Relaxed surfaces of SbSe2 (P-3m1)

Miller indices refer to the conventional cell with roughly a = 3.8 Å, c = 6.3 Å. A slab's termination, or an adsorbate's site, needn't be the most stable one. Unless it was free, the lattice is the bulk crystal's, which may come from another functional.

A (0001) slab (3 Sb and 6 Se atoms), relaxed in r2SCAN+rVV10:
9
Lattice="3.8448 0 0 -1.9224 3.3297 0 0 0 30.05" pbc="T T F"
Se 1.922 1.11 7.121
Sb 0 0 8.778
Se 0 2.22 10.443
Se 1.922 1.11 13.359
Sb 0 0 15.025
Se 0 2.22 16.691
Se 1.922 1.11 19.607
Sb 0 0 21.272
Se 0 2.22 22.929

A (11-22) slab (10 Sb and 20 Se atoms), relaxed in r2SCAN+rVV10 with the first 14 atoms held:
30
Lattice="6.6594 0 0 0 7.3114 0 0 0 30.5141" pbc="T T F"
Se 4.44 1.851 11.928
Se 5.549 5.696 12.045
Sb 0 3.268 12.804
Se 1.11 0.84 13.563
Se 2.22 4.685 13.681
Sb 3.33 2.257 14.439
Se 4.44 7.14 15.198
Se 5.549 3.674 15.316
Sb 0 1.246 16.075
Se 1.11 6.129 16.834
Se 2.22 2.663 16.951
Sb 3.33 0.235 17.71
Se 4.44 5.118 18.469
Se 5.549 1.652 18.586
Se 1.992 3.208 7.904
Sb 3.256 6.727 7.981
Se 4.128 4.163 8.183
Se 5.374 0.62 8.638
Sb 6.571 5.648 9.613
Se 0.99 2.934 10.14
Se 2.11 6.889 10.344
Sb 3.307 4.232 11.277
Sb 0.023 6.582 19.237
Se 1.22 3.925 20.17
Se 2.34 0.569 20.375
Sb 3.418 5.166 20.902
Se 4.615 2.882 21.876
Se 5.861 6.651 22.331
Sb 0.074 4.087 22.533
Se 1.338 0.295 22.61
